Relaxed structures from a DFT study of Ta at the coincidence interface of Mo(110) with N-terminated TiN(111)

They can include metastable forms and reference structures, such as a clean host or a free molecule. Learned potentials proposed many of the starting structures, and made any amorphous part.

A slab (Mo82N52TaTi39), relaxed in r2SCAN with the first 40 atoms held:
174
Lattice="7.2762 2.5725 0 -1.819 12.8626 0 0 0 32.88" pbc="T T F"
Ti 1.447 0.794 12.41
Ti 2.827 3.326 12.444
Ti 5.783 3.336 12.438
Ti 1.125 11.125 12.406
Ti 4.052 11.103 12.439
Ti 2.544 13.684 12.387
Ti 5.472 13.695 12.376
Ti -0.108 3.313 12.483
Ti 4.223 5.902 12.506
Ti -0.28 8.522 12.495
Ti 5.615 8.504 12.55
Ti 1.272 5.947 12.568
Ti 2.655 8.497 12.605
N 1.364 2.379 13.618
N 4.292 2.438 13.577
N 1.12 12.862 13.637
N 5.439 15.36 13.578
N 2.763 4.922 13.72
N 5.657 4.893 13.733
N -0.326 10.363 13.742
N 4.077 12.933 13.737
N -0.099 4.889 13.768
N 4.308 7.502 13.803
N 2.532 10.395 13.789
N 5.403 10.395 13.829
N 1.118 7.726 13.937
Mo 1.327 3.854 15.044
Mo 4.039 3.883 15.068
Mo 5.771 6.43 15.09
Mo 2.882 6.502 15.072
Mo 1.113 11.383 15.127
Mo 5.624 13.909 15.115
Mo 2.06 1.147 15.241
Mo 6.667 3.719 15.226
Mo -0.511 8.806 15.199
Mo 3.935 11.397 15.161
Mo 2.918 13.994 15.183
Mo 0.17 6.25 15.302
Mo 4.79 8.903 15.285
Mo 2.164 9.014 15.379
N 1.363 2.516 6.519
N 4.303 2.508 6.507
N 5.698 5.094 6.538
N -0.302 10.194 6.533
N 1.09 12.778 6.503
N 4.032 12.771 6.515
N 5.425 15.36 6.5
N -0.176 5.085 6.577
N 2.76 5.092 6.558
N 1.231 7.635 6.587
N 4.165 7.645 6.587
N 2.636 10.193 6.555
N 5.572 10.198 6.574
Ti -0.104 1.63 7.283
Ti 2.834 1.625 7.273
Ti 1.299 4.21 7.331
Ti 4.235 4.208 7.304
Ti -0.384 11.911 7.28
Ti 2.557 11.912 7.297
Ti 5.499 11.915 7.321
Ti 3.953 14.485 7.273
Ti -0.235 6.781 7.384
Ti 2.702 6.784 7.378
Ti 5.639 6.787 7.359
Ti 1.163 9.346 7.35
Ti 4.104 9.35 7.372
N 1.432 0.797 8.807
N 2.82 3.378 8.849
N 5.766 3.375 8.823
N 1.159 11.055 8.845
N 2.554 13.647 8.806
N 5.497 13.635 8.82
N -0.118 3.372 8.877
N 1.287 5.933 8.917
N 4.218 5.938 8.901
N -0.246 8.485 8.899
N 2.691 8.492 8.92
N 5.625 8.498 8.921
N 4.093 11.053 8.874
Ti 1.372 2.464 9.946
Ti 5.439 15.339 9.949
Ti 4.321 2.475 9.951
Ti 5.705 5.049 9.968
Ti 2.76 5.056 10.002
Ti -0.304 10.202 9.984
Ti 2.642 10.196 10.017
Ti 5.59 10.205 10.049
Ti 1.105 12.769 9.954
Ti 4.033 12.773 9.965
Ti -0.167 5.067 10.06
Ti 1.248 7.635 10.095
Ti 4.176 7.643 10.088
N -0.066 1.634 11.196
N 2.874 1.64 11.173
N 4.273 4.204 11.227
N -0.345 11.935 11.176
N 2.589 11.936 11.207
N 5.526 11.935 11.243
N 3.993 14.505 11.169
N 1.329 4.203 11.272
N -0.212 6.778 11.333
N 2.728 6.773 11.337
N 5.67 6.769 11.3
N 1.194 9.359 11.295
N 4.12 9.353 11.33
Mo 2.983 2.506 17.338
Mo 5.729 2.488 17.34
Mo 0.26 2.51 17.375
Mo 2.099 5.072 17.387
Mo 4.808 5.091 17.383
Mo -0.624 12.756 17.373
Mo 2.095 12.763 17.406
Mo 4.815 12.761 17.417
Mo -0.645 5.047 17.468
Mo 1.177 7.622 17.494
Mo 3.909 7.618 17.485
Mo 0.254 10.208 17.452
Mo 2.999 10.229 17.518
Mo 5.719 10.215 17.492
Mo 2.084 1.204 19.626
Mo 1.203 3.769 19.637
Mo 3.924 3.772 19.626
Mo 6.642 3.775 19.619
Mo 2.978 14.068 19.647
Mo 0.277 6.334 19.682
Mo 3.01 6.339 19.666
Mo 5.742 6.333 19.655
Mo -0.659 8.914 19.68
Mo 2.077 8.921 19.693
Mo 4.817 8.91 19.694
Mo -1.579 11.5 19.653
Mo 1.143 11.498 19.662
Mo 3.881 11.502 19.678
Mo 0.265 2.478 21.862
Mo 2.982 2.485 21.878
Mo 5.71 2.479 21.886
Mo -0.632 5.049 21.889
Mo 2.095 5.039 21.885
Mo 4.813 5.049 21.866
Mo 1.182 7.627 21.894
Mo 3.904 7.618 21.885
Mo 0.268 10.22 21.883
Mo 2.992 10.211 21.886
Mo 5.73 10.223 21.892
Mo -0.653 12.786 21.867
Mo 2.085 12.805 21.882
Mo 4.818 12.792 21.888
Mo 2.106 1.18 24.109
Mo 1.194 3.768 24.114
Mo 3.933 3.758 24.131
Mo 6.638 3.788 24.055
Mo 0.293 6.339 24.141
Mo 2.999 6.339 24.148
Mo 5.753 6.322 24.148
Mo -0.65 8.917 24.125
Ta 4.811 8.915 24.139
Mo -1.572 11.519 24.123
Mo 1.161 11.488 24.066
Mo 3.863 11.524 24.143
Mo 2.994 14.068 24.144
Mo 2.052 8.92 24.16
Mo 0.361 2.43 26.241
Mo 3.06 2.581 26.202
Mo 4.87 5.051 26.221
Mo 2.934 10.217 26.214
Mo 4.765 12.68 26.211
Mo -0.629 5.043 26.262
Mo 2.114 5.048 26.253
Mo 1.177 7.639 26.272
Mo 3.897 7.6 26.292
Mo 5.721 10.224 26.271
Mo 0.175 10.268 26.257
Mo 0.597 12.759 26.414
Mo 5.372 15.38 26.411

A slab (Mo82N52TaTi39), relaxed in r2SCAN with the first 40 atoms held:
174
Lattice="7.2762 2.5725 0 -1.819 12.8626 0 0 0 32.88" pbc="T T F"
Ti 1.447 0.794 12.41
Ti 2.827 3.326 12.444
Ti 5.783 3.336 12.438
Ti 1.125 11.125 12.406
Ti 4.052 11.103 12.439
Ti 2.544 13.684 12.387
Ti 5.472 13.695 12.376
Ti -0.108 3.313 12.483
Ti 4.223 5.902 12.506
Ti -0.28 8.522 12.495
Ti 5.615 8.504 12.55
Ti 1.272 5.947 12.568
Ti 2.655 8.497 12.605
N 1.364 2.379 13.618
N 4.292 2.438 13.577
N 1.12 12.862 13.637
N 5.439 15.36 13.578
N 2.763 4.922 13.72
N 5.657 4.893 13.733
N -0.326 10.363 13.742
N 4.077 12.933 13.737
N -0.099 4.889 13.768
N 4.308 7.502 13.803
N 2.532 10.395 13.789
N 5.403 10.395 13.829
N 1.118 7.726 13.937
Mo 1.327 3.854 15.044
Mo 4.039 3.883 15.068
Mo 5.771 6.43 15.09
Mo 2.882 6.502 15.072
Mo 1.113 11.383 15.127
Mo 5.624 13.909 15.115
Mo 2.06 1.147 15.241
Mo 6.667 3.719 15.226
Mo -0.511 8.806 15.199
Mo 3.935 11.397 15.161
Mo 2.918 13.994 15.183
Mo 0.17 6.25 15.302
Mo 4.79 8.903 15.285
Mo 2.164 9.014 15.379
N 1.363 2.516 6.519
N 4.303 2.508 6.507
N 5.698 5.094 6.538
N -0.302 10.194 6.533
N 1.09 12.778 6.503
N 4.032 12.771 6.515
N 5.425 15.36 6.5
N -0.176 5.085 6.577
N 2.76 5.092 6.558
N 1.231 7.635 6.587
N 4.165 7.645 6.587
N 2.636 10.193 6.555
N 5.572 10.198 6.574
Ti -0.105 1.63 7.283
Ti 2.834 1.625 7.273
Ti 1.299 4.21 7.33
Ti 4.235 4.208 7.303
Ti -0.384 11.911 7.28
Ti 2.557 11.912 7.297
Ti 5.499 11.915 7.321
Ti 3.953 14.485 7.273
Ti -0.235 6.782 7.384
Ti 2.702 6.784 7.378
Ti 5.639 6.787 7.36
Ti 1.163 9.346 7.35
Ti 4.104 9.349 7.372
N 1.432 0.797 8.807
N 2.82 3.378 8.849
N 5.766 3.375 8.822
N 1.159 11.055 8.845
N 2.554 13.647 8.806
N 5.497 13.635 8.82
N -0.118 3.372 8.877
N 1.287 5.933 8.917
N 4.218 5.938 8.901
N -0.246 8.485 8.899
N 2.691 8.492 8.92
N 5.625 8.498 8.921
N 4.093 11.053 8.873
Ti 1.372 2.464 9.945
Ti 5.439 15.339 9.949
Ti 4.321 2.475 9.951
Ti 5.705 5.049 9.968
Ti 2.76 5.055 10.002
Ti -0.303 10.201 9.984
Ti 2.642 10.196 10.017
Ti 5.59 10.205 10.049
Ti 1.105 12.769 9.954
Ti 4.034 12.773 9.964
Ti -0.167 5.067 10.06
Ti 1.248 7.635 10.094
Ti 4.177 7.643 10.088
N -0.066 1.634 11.196
N 2.874 1.64 11.173
N 4.272 4.204 11.227
N -0.345 11.934 11.176
N 2.589 11.936 11.207
N 5.526 11.935 11.243
N 3.993 14.505 11.169
N 1.329 4.203 11.272
N -0.211 6.778 11.333
N 2.728 6.773 11.337
N 5.67 6.769 11.3
N 1.194 9.359 11.294
N 4.12 9.353 11.329
Mo 2.981 2.504 17.339
Mo 5.728 2.487 17.339
Mo 0.259 2.51 17.373
Mo 2.099 5.071 17.387
Mo 4.807 5.088 17.385
Mo -0.623 12.754 17.374
Mo 2.094 12.76 17.405
Mo 4.815 12.759 17.417
Mo -0.646 5.047 17.47
Mo 1.176 7.621 17.495
Mo 3.909 7.615 17.482
Mo 0.253 10.203 17.451
Mo 2.999 10.226 17.52
Mo 5.719 10.211 17.49
Mo 2.081 1.203 19.623
Mo 1.199 3.767 19.639
Mo 3.92 3.772 19.623
Mo 6.641 3.772 19.619
Mo 2.977 14.065 19.645
Mo 0.273 6.33 19.681
Mo 3.006 6.336 19.665
Mo 5.739 6.331 19.656
Mo -0.659 8.912 19.681
Mo 2.077 8.911 19.691
Mo 4.816 8.908 19.701
Mo -1.58 11.496 19.651
Mo 1.145 11.493 19.666
Mo 3.883 11.494 19.677
Mo 0.262 2.479 21.864
Mo 2.982 2.481 21.875
Mo 5.706 2.481 21.87
Mo 2.094 5.041 21.887
Mo -0.635 5.051 21.895
Mo 4.812 5.054 21.864
Mo 1.179 7.628 21.904
Mo 3.911 7.623 21.901
Mo 0.267 10.206 21.882
Mo 2.996 10.202 21.892
Mo 5.726 10.206 21.902
Mo -0.656 12.778 21.866
Mo 2.076 12.795 21.871
Mo 4.812 12.785 21.879
Mo 6.641 3.787 24.041
Mo 2.103 1.174 24.104
Mo 1.204 3.77 24.12
Mo 3.943 3.759 24.121
Mo 0.27 6.339 24.141
Mo 3.004 6.342 24.144
Mo -0.679 8.924 24.143
Mo -1.581 11.509 24.094
Mo 1.153 11.48 24.064
Mo 3.856 11.484 24.103
Mo 2.999 14.061 24.147
Mo 5.752 6.339 24.155
Mo 2.061 8.907 24.155
Mo 4.809 8.908 24.151
Mo 0.393 2.438 26.23
Mo 3.144 2.537 26.182
Mo 4.885 5.046 26.212
Mo 2.119 5.062 26.232
Mo 2.934 10.205 26.219
Mo 5.708 10.192 26.245
Mo 0.183 10.27 26.244
Mo -0.627 5.056 26.264
Mo 1.179 7.639 26.262
Mo 3.907 7.616 26.263
Ta 4.623 12.744 26.262
Mo 7.194 2.55 26.377
Mo 0.682 12.767 26.397

A slab (Mo82N52TaTi39), relaxed in r2SCAN with the first 40 atoms held:
174
Lattice="7.2762 2.5725 0 -1.819 12.8626 0 0 0 32.88" pbc="T T F"
Ti 1.447 0.794 12.41
Ti 2.827 3.326 12.444
Ti 5.783 3.336 12.438
Ti 1.125 11.125 12.406
Ti 4.052 11.103 12.439
Ti 2.544 13.684 12.387
Ti 5.472 13.695 12.376
Ti -0.108 3.313 12.483
Ti 4.223 5.902 12.506
Ti -0.28 8.522 12.495
Ti 5.615 8.504 12.55
Ti 1.272 5.947 12.568
Ti 2.655 8.497 12.605
N 1.364 2.379 13.618
N 4.292 2.438 13.577
N 1.12 12.862 13.637
N 5.439 15.36 13.578
N 2.763 4.922 13.72
N 5.657 4.893 13.733
N -0.326 10.363 13.742
N 4.077 12.933 13.737
N -0.099 4.889 13.768
N 4.308 7.502 13.803
N 2.532 10.395 13.789
N 5.403 10.395 13.829
N 1.118 7.726 13.937
Mo 1.327 3.854 15.044
Mo 4.039 3.883 15.068
Mo 5.771 6.43 15.09
Mo 2.882 6.502 15.072
Mo 1.113 11.383 15.127
Mo 5.624 13.909 15.115
Mo 2.06 1.147 15.241
Mo 6.667 3.719 15.226
Mo -0.511 8.806 15.199
Mo 3.935 11.397 15.161
Mo 2.918 13.994 15.183
Mo 0.17 6.25 15.302
Mo 4.79 8.903 15.285
Mo 2.164 9.014 15.379
N 1.363 2.517 6.519
N 4.303 2.508 6.507
N 5.698 5.094 6.538
N -0.303 10.194 6.533
N 1.09 12.778 6.503
N 4.032 12.771 6.515
N 5.425 15.36 6.5
N -0.176 5.085 6.577
N 2.76 5.092 6.558
N 1.231 7.635 6.587
N 4.165 7.645 6.587
N 2.636 10.193 6.555
N 5.572 10.198 6.574
Ti -0.104 1.63 7.283
Ti 2.834 1.625 7.273
Ti 1.299 4.21 7.331
Ti 4.235 4.208 7.304
Ti -0.384 11.911 7.28
Ti 2.557 11.912 7.297
Ti 5.498 11.915 7.321
Ti 3.953 14.485 7.274
Ti -0.235 6.782 7.384
Ti 2.702 6.784 7.379
Ti 5.639 6.787 7.36
Ti 1.163 9.346 7.35
Ti 4.104 9.35 7.372
N 1.432 0.797 8.807
N 2.82 3.378 8.849
N 5.766 3.375 8.823
N 1.159 11.055 8.845
N 2.554 13.647 8.806
N 5.497 13.635 8.82
N -0.118 3.372 8.877
N 1.287 5.933 8.917
N 4.218 5.938 8.901
N -0.246 8.485 8.899
N 2.691 8.492 8.92
N 5.625 8.498 8.921
N 4.093 11.053 8.873
Ti 1.372 2.464 9.946
Ti 5.439 15.339 9.949
Ti 4.321 2.475 9.951
Ti 5.705 5.049 9.968
Ti 2.76 5.056 10.002
Ti -0.304 10.201 9.984
Ti 2.642 10.196 10.017
Ti 5.59 10.205 10.049
Ti 1.105 12.769 9.954
Ti 4.034 12.773 9.965
Ti -0.167 5.067 10.06
Ti 1.248 7.635 10.094
Ti 4.176 7.643 10.088
N -0.066 1.634 11.196
N 2.874 1.641 11.173
N 4.272 4.204 11.227
N -0.345 11.935 11.176
N 2.589 11.936 11.207
N 5.526 11.935 11.243
N 3.993 14.505 11.169
N 1.328 4.203 11.272
N -0.212 6.778 11.333
N 2.728 6.773 11.337
N 5.67 6.769 11.3
N 1.194 9.359 11.294
N 4.12 9.353 11.329
Mo 2.981 2.506 17.336
Mo 5.728 2.489 17.341
Mo 0.258 2.512 17.375
Mo 2.098 5.074 17.388
Mo 4.806 5.09 17.383
Mo -0.625 12.755 17.371
Mo 2.093 12.761 17.407
Mo 4.814 12.762 17.414
Mo -0.647 5.047 17.468
Mo 1.177 7.622 17.492
Mo 3.908 7.618 17.484
Mo 0.254 10.206 17.453
Mo 3 10.228 17.518
Mo 5.719 10.214 17.491
Mo 2.081 1.206 19.625
Mo 1.198 3.769 19.635
Mo 3.92 3.775 19.626
Mo 6.639 3.775 19.616
Mo 2.976 14.069 19.643
Mo 0.273 6.336 19.687
Mo 3.006 6.339 19.666
Mo 5.737 6.336 19.657
Mo -0.659 8.916 19.673
Mo 2.078 8.919 19.695
Mo 4.815 8.911 19.699
Mo -1.581 11.499 19.651
Mo 1.145 11.498 19.659
Mo 3.882 11.499 19.679
Mo 0.26 2.486 21.864
Mo 2.981 2.488 21.874
Mo 5.707 2.481 21.879
Mo 2.093 5.048 21.892
Mo -0.636 5.053 21.889
Mo 4.813 5.054 21.864
Mo 1.177 7.628 21.894
Mo 3.908 7.627 21.897
Mo 0.264 10.213 21.884
Mo 2.991 10.207 21.887
Mo 5.719 10.212 21.907
Mo -0.654 12.786 21.859
Mo 2.083 12.803 21.878
Mo 4.814 12.788 21.883
Mo 6.641 3.785 24.042
Mo 2.101 1.184 24.096
Mo 1.186 3.768 24.104
Mo 3.937 3.76 24.125
Mo 0.267 6.344 24.138
Mo 2.996 6.34 24.13
Mo -0.658 8.923 24.109
Mo 4.813 8.918 24.135
Mo -1.579 11.522 24.112
Mo 1.154 11.487 24.053
Mo 3.862 11.51 24.131
Mo 2.99 14.067 24.142
Mo 5.735 6.345 24.161
Mo 2.071 8.917 24.167
Mo 0.363 2.43 26.233
Mo 3.061 2.569 26.187
Mo 4.896 5.011 26.209
Mo 2.11 5.068 26.234
Mo 5.693 10.192 26.235
Mo 0.157 10.256 26.238
Mo 2.906 10.251 26.212
Mo 4.742 12.686 26.197
Mo -0.604 5.039 26.272
Mo 1.136 7.648 26.27
Ta 3.905 7.629 26.352
Mo 0.597 12.757 26.395
Mo 5.359 15.372 26.398

A slab (Mo82N52TaTi39), relaxed in r2SCAN with the first 40 atoms held:
174
Lattice="7.2762 2.5725 0 -1.819 12.8626 0 0 0 32.88" pbc="T T F"
Ti 1.447 0.794 12.41
Ti 2.827 3.326 12.444
Ti 5.783 3.336 12.438
Ti 1.125 11.125 12.406
Ti 4.052 11.103 12.439
Ti 2.544 13.684 12.387
Ti 5.472 13.695 12.376
Ti -0.108 3.313 12.483
Ti 4.223 5.902 12.506
Ti -0.28 8.522 12.495
Ti 5.615 8.504 12.55
Ti 1.272 5.947 12.568
Ti 2.655 8.497 12.605
N 1.364 2.379 13.618
N 4.292 2.438 13.577
N 1.12 12.862 13.637
N 5.439 15.36 13.578
N 2.763 4.922 13.72
N 5.657 4.893 13.733
N -0.326 10.363 13.742
N 4.077 12.933 13.737
N -0.099 4.889 13.768
N 4.308 7.502 13.803
N 2.532 10.395 13.789
N 5.403 10.395 13.829
N 1.118 7.726 13.937
Mo 1.327 3.854 15.044
Mo 4.039 3.883 15.068
Mo 5.771 6.43 15.09
Mo 2.882 6.502 15.072
Mo 1.113 11.383 15.127
Mo 5.624 13.909 15.115
Mo 2.06 1.147 15.241
Mo 6.667 3.719 15.226
Mo -0.511 8.806 15.199
Mo 3.935 11.397 15.161
Mo 2.918 13.994 15.183
Mo 0.17 6.25 15.302
Mo 4.79 8.903 15.285
Mo 2.164 9.014 15.379
N 1.363 2.517 6.519
N 4.303 2.508 6.507
N 5.698 5.094 6.538
N -0.303 10.194 6.533
N 1.09 12.778 6.503
N 4.032 12.771 6.515
N 5.425 15.36 6.5
N -0.176 5.085 6.577
N 2.76 5.092 6.558
N 1.231 7.635 6.587
N 4.165 7.645 6.587
N 2.636 10.193 6.555
N 5.572 10.198 6.574
Ti -0.105 1.63 7.282
Ti 2.834 1.625 7.273
Ti 1.299 4.21 7.331
Ti 4.235 4.208 7.304
Ti 1.163 9.346 7.35
Ti -0.384 11.911 7.28
Ti 2.557 11.912 7.297
Ti 5.499 11.915 7.321
Ti 3.953 14.485 7.274
Ti -0.235 6.782 7.385
Ti 2.702 6.784 7.379
Ti 5.639 6.787 7.36
Ti 4.104 9.35 7.372
N 1.431 0.798 8.807
N 2.82 3.378 8.849
N 5.766 3.375 8.822
N 1.159 11.055 8.845
N 2.553 13.647 8.806
N 5.497 13.635 8.82
N -0.118 3.372 8.877
N 1.287 5.933 8.917
N 4.218 5.938 8.902
N -0.245 8.485 8.899
N 2.691 8.492 8.92
N 5.624 8.498 8.921
N 4.093 11.053 8.873
Ti 1.372 2.464 9.945
Ti 5.439 15.339 9.95
Ti 4.321 2.475 9.951
Ti 5.705 5.049 9.968
Ti 2.761 5.056 10.002
Ti -0.303 10.201 9.984
Ti 2.641 10.196 10.017
Ti 5.589 10.204 10.049
Ti 1.106 12.769 9.954
Ti 4.034 12.773 9.965
Ti -0.167 5.067 10.06
Ti 1.248 7.635 10.094
Ti 4.177 7.643 10.089
N -0.066 1.634 11.196
N 2.874 1.64 11.173
N 4.273 4.204 11.227
N -0.345 11.935 11.176
N 2.589 11.936 11.207
N 5.526 11.935 11.243
N 3.993 14.505 11.169
N 1.328 4.203 11.272
N -0.212 6.778 11.333
N 2.728 6.773 11.337
N 5.67 6.769 11.3
N 1.194 9.359 11.294
N 4.12 9.353 11.329
Mo 2.983 2.508 17.338
Mo 5.731 2.49 17.34
Mo 0.261 2.512 17.375
Mo 2.102 5.074 17.388
Mo 4.81 5.091 17.382
Mo -0.622 12.756 17.371
Mo 2.097 12.764 17.407
Mo 4.818 12.762 17.415
Mo -0.641 5.048 17.468
Mo 1.181 7.623 17.494
Mo 3.913 7.619 17.485
Mo 0.257 10.207 17.453
Mo 3.002 10.229 17.517
Mo 5.722 10.214 17.492
Mo 2.086 1.209 19.627
Mo 1.205 3.773 19.641
Mo 3.926 3.777 19.626
Mo 6.645 3.778 19.616
Mo -1.575 11.502 19.65
Mo 2.981 14.07 19.642
Mo 0.28 6.338 19.683
Mo 3.013 6.341 19.668
Mo 5.746 6.338 19.662
Mo -0.652 8.917 19.675
Mo 2.085 8.918 19.695
Mo 4.824 8.914 19.694
Mo 1.15 11.5 19.659
Mo 3.888 11.501 19.677
Mo 0.27 2.489 21.871
Mo 2.992 2.488 21.874
Mo 5.717 2.49 21.879
Mo 2.099 5.049 21.886
Mo -0.631 5.059 21.893
Mo 4.822 5.058 21.865
Mo 1.186 7.63 21.896
Mo 3.915 7.626 21.906
Mo 0.273 10.217 21.878
Mo 3.002 10.207 21.886
Mo 5.729 10.214 21.904
Mo -0.646 12.789 21.86
Mo 2.092 12.806 21.875
Mo 4.821 12.792 21.881
Mo 6.645 3.781 24.044
Mo 2.107 1.183 24.1
Mo 1.2 3.774 24.106
Mo 3.939 3.773 24.129
Mo 3.017 6.356 24.133
Mo -0.654 8.921 24.111
Mo 4.822 8.925 24.141
Mo -1.571 11.519 24.108
Mo 1.168 11.484 24.051
Mo 3.874 11.513 24.13
Mo 2.997 14.066 24.14
Mo 0.285 6.344 24.152
Mo 5.757 6.344 24.155
Mo 2.075 8.926 24.157
Mo 0.399 2.445 26.237
Mo 3.148 2.526 26.18
Mo 4.916 5.037 26.219
Mo 2.95 10.231 26.214
Mo 5.699 10.212 26.237
Mo 0.177 10.265 26.23
Mo 4.741 12.716 26.186
Mo -0.653 5.055 26.271
Ta 2.124 5.064 26.333
Mo 3.917 7.63 26.259
Mo 1.167 7.675 26.266
Mo 0.664 12.746 26.388
Mo 5.403 15.396 26.393

A slab (Mo83N52TaTi39), relaxed in r2SCAN with the first 40 atoms held:
175
Lattice="7.2762 2.5725 0 -1.819 12.8626 0 0 0 32.88" pbc="T T F"
Ti 1.447 0.794 12.41
Ti 2.827 3.326 12.444
Ti 5.783 3.336 12.438
Ti 1.125 11.125 12.406
Ti 4.052 11.103 12.439
Ti 2.544 13.684 12.387
Ti 5.472 13.695 12.376
Ti -0.108 3.313 12.483
Ti 4.223 5.902 12.506
Ti -0.28 8.522 12.495
Ti 5.615 8.504 12.55
Ti 1.272 5.947 12.568
Ti 2.655 8.497 12.605
N 1.364 2.379 13.618
N 4.292 2.438 13.577
N 1.12 12.862 13.637
N 5.439 15.36 13.578
N 2.763 4.922 13.72
N 5.657 4.893 13.733
N -0.326 10.363 13.742
N 4.077 12.933 13.737
N -0.099 4.889 13.768
N 4.308 7.502 13.803
N 2.532 10.395 13.789
N 5.403 10.395 13.829
N 1.118 7.726 13.937
Mo 1.327 3.854 15.044
Mo 4.039 3.883 15.068
Mo 5.771 6.43 15.09
Mo 2.882 6.502 15.072
Mo 1.113 11.383 15.127
Mo 5.624 13.909 15.115
Mo 2.06 1.147 15.241
Mo 6.667 3.719 15.226
Mo -0.511 8.806 15.199
Mo 3.935 11.397 15.161
Mo 2.918 13.994 15.183
Mo 0.17 6.25 15.302
Mo 4.79 8.903 15.285
Mo 2.164 9.014 15.379
Ta 4.215 5.973 5.454
N 2.859 5.144 6.419
N 5.605 5.167 6.394
N 4.188 7.541 6.447
N 1.353 2.545 6.512
N -0.295 10.195 6.516
N 2.659 10.181 6.546
N 1.098 12.786 6.486
N 4.039 12.778 6.499
N 5.428 15.395 6.492
N 4.313 2.551 6.553
N -0.171 5.06 6.625
N 1.278 7.615 6.624
N 5.564 10.179 6.556
Ti -0.059 1.601 7.342
Ti 2.838 1.601 7.305
Ti -0.373 11.911 7.296
Ti 2.564 11.921 7.316
Ti 5.501 11.925 7.335
Ti 3.975 14.464 7.312
Ti 1.305 4.19 7.395
Ti -0.243 6.812 7.414
Ti 1.155 9.376 7.376
Ti 4.098 9.406 7.428
Ti 4.271 4.078 7.589
Ti 2.609 6.865 7.669
Ti 5.762 6.86 7.681
N 1.421 0.806 8.747
N -0.104 3.371 8.817
N 2.816 3.391 8.806
N 5.775 3.389 8.779
N 4.09 11.04 8.818
N 1.151 11.051 8.806
N 2.549 13.642 8.774
N 5.485 13.638 8.78
N 1.303 5.93 8.887
N 4.229 5.945 8.911
N -0.247 8.482 8.865
N 2.708 8.49 8.875
N 5.624 8.499 8.871
Ti 1.379 2.506 9.974
Ti 4.327 2.471 9.997
Ti -0.319 10.203 9.998
Ti 2.629 10.183 10.037
Ti 1.098 12.773 9.958
Ti 4.027 12.761 9.973
Ti 5.427 15.361 9.955
Ti -0.126 5.095 10.11
Ti 2.792 5.083 10.095
Ti 5.709 5.078 10.064
Ti 1.235 7.648 10.133
Ti 5.591 10.188 10.066
Ti 4.184 7.63 10.161
N -0.052 1.63 11.204
N 2.871 1.631 11.18
N 4.28 4.197 11.247
N -0.352 11.934 11.169
N 2.581 11.933 11.199
N 5.523 11.929 11.236
N 3.997 14.492 11.173
N 1.333 4.206 11.295
N 5.687 6.784 11.321
N 1.183 9.365 11.304
N 4.115 9.362 11.338
N -0.215 6.794 11.358
N 2.724 6.786 11.358
Mo 2.98 2.504 17.337
Mo 5.728 2.487 17.34
Mo 0.257 2.51 17.374
Mo 2.098 5.073 17.389
Mo 4.806 5.09 17.383
Mo -0.623 12.754 17.374
Mo 2.094 12.762 17.408
Mo 4.815 12.761 17.418
Mo -0.647 5.047 17.469
Mo 1.175 7.622 17.497
Mo 3.906 7.617 17.484
Mo 0.254 10.206 17.455
Mo 3 10.228 17.521
Mo 5.718 10.213 17.494
Mo 2.082 1.205 19.627
Mo 1.199 3.769 19.638
Mo 3.922 3.773 19.626
Mo 6.641 3.775 19.619
Mo 2.976 14.068 19.646
Mo 0.274 6.335 19.683
Mo 3.007 6.338 19.664
Mo 5.738 6.335 19.655
Mo -0.661 8.914 19.678
Mo 2.078 8.919 19.695
Mo 4.816 8.909 19.698
Mo -1.58 11.5 19.653
Mo 1.145 11.497 19.664
Mo 3.881 11.501 19.679
Mo 0.259 2.482 21.862
Mo 2.981 2.486 21.877
Mo 5.708 2.48 21.883
Mo 2.091 5.044 21.887
Mo -0.639 5.053 21.891
Mo 4.812 5.053 21.866
Mo 1.179 7.627 21.896
Mo 3.908 7.626 21.898
Mo 0.265 10.216 21.884
Mo 2.994 10.206 21.889
Mo 5.722 10.214 21.902
Mo -0.654 12.785 21.866
Mo 2.084 12.802 21.882
Mo 4.814 12.788 21.887
Mo 2.103 1.185 24.102
Mo 1.19 3.775 24.11
Mo 3.936 3.76 24.127
Mo 6.639 3.788 24.051
Mo 0.267 6.343 24.139
Mo 3.002 6.343 24.14
Mo 5.743 6.343 24.149
Mo -0.663 8.914 24.117
Mo 4.806 8.913 24.144
Mo -1.579 11.522 24.122
Mo 1.157 11.483 24.062
Mo 3.864 11.508 24.134
Mo 2.991 14.066 24.147
Mo 2.064 8.917 24.156
Mo 0.354 2.43 26.23
Mo 3.063 2.568 26.188
Mo 4.875 5.049 26.211
Mo 2.111 5.06 26.235
Mo 2.926 10.213 26.215
Mo 5.693 10.197 26.236
Mo 0.164 10.25 26.237
Mo 4.739 12.68 26.201
Mo -0.635 5.046 26.26
Mo 1.168 7.638 26.258
Mo 3.906 7.628 26.258
Mo 0.59 12.751 26.401
Mo 5.355 15.373 26.407
